Relaxed crystal structures

Y4P3S (I4/mmm), relaxed in r2SCAN+rVV10:
{"group": "I4/mmm", "cell": {"a": 5.626, "c": 11.246}, "sites": [["Y", "4c", 0, 0.5, 0], ["Y", "4e", 0, 0, 0.2471], ["P", "2a", 0, 0, 0], ["P", "4d", 0, 0.5, 0.25], ["S", "2b", 0, 0, 0.5]]}

Y4P3S (R-3m), relaxed in r2SCAN+rVV10:
{"group": "R-3m", "cell": {"a": 3.985, "c": 38.953}, "sites": [["S", "3a", 0, 0, 0], ["P", "3b", 0, 0, 0.5], ["P", "6c", 0, 0, 0.251], ["Y", "6c", 0, 0, 0.1254], ["Y", "6c", 0, 0, 0.3766]]}

Ti4C3S (P63/mmc), relaxed in r2SCAN+rVV10:
{"group": "P6_3/mmc", "cell": {"a": 3.134, "c": 21.111}, "sites": [["Ti", "4e", 0, 0, 0.1681], ["Ti", "4f", "1/3", "2/3", 0.0561], ["C", "2a", 0, 0, 0], ["C", "4f", "1/3", "2/3", 0.6181], ["S", "2c", "1/3", "2/3", 0.25]]}

Sc4P3S (Cmmm), relaxed in r2SCAN+rVV10:
{"group": "Cmmm", "cell": {"a": 7.467, "b": 10.551, "c": 3.731}, "sites": [["Sc", "4g", 0.255, 0, 0], ["Sc", "4j", 0, 0.2519, 0.5], ["P", "2c", 0.5, 0, 0.5], ["P", "4e", 0.25, 0.25, 0], ["S", "2d", 0, 0, 0.5]]}

La4As3S (Cmmm), relaxed in r2SCAN+rVV10:
{"group": "Cmmm", "cell": {"a": 8.624, "b": 12.204, "c": 4.316}, "sites": [["La", "4g", 0.2504, 0, 0], ["La", "4j", 0, 0.2498, 0.5], ["As", "2c", 0.5, 0, 0.5], ["As", "4e", 0.25, 0.25, 0], ["S", "2d", 0, 0, 0.5]]}

Ba4SI3 (P2/c), relaxed in r2SCAN+rVV10:
{"group": "P2/c", "cell": {"a": 8.478, "b": 9.58, "c": 8.175, "beta": 109.29}, "sites": [["Ba", "4g", 0.213, 0.1093, 0.4985], ["Ba", "4g", 0.2227, 0.3561, 0.9783], ["S", "2e", 0, 0.8782, 0.25], ["I", "2e", 0, 0.3738, 0.25], ["I", "2f", 0.5, 0.1252, 0.25], ["I", "2f", 0.5, 0.6229, 0.25]]}

Ba4SI3 (R-3m), relaxed in r2SCAN+rVV10:
{"group": "R-3m", "cell": {"a": 4.616, "c": 50.569}, "sites": [["S", "3a", 0, 0, 0], ["I", "3b", 0, 0, 0.5], ["I", "6c", 0, 0, 0.255], ["Ba", "6c", 0, 0, 0.1237], ["Ba", "6c", 0, 0, 0.3662]]}

Ba4SI3 (P2/c), relaxed in PBEsol:
{"group": "P2/c", "cell": {"a": 8.392, "b": 9.444, "c": 8.077, "beta": 109.11}, "sites": [["Ba", "4g", 0.2134, 0.1096, 0.4986], ["Ba", "4g", 0.2232, 0.3555, 0.9782], ["S", "2e", 0, 0.8785, 0.25], ["I", "2e", 0, 0.3743, 0.25], ["I", "2f", 0.5, 0.1248, 0.25], ["I", "2f", 0.5, 0.6227, 0.25]]}
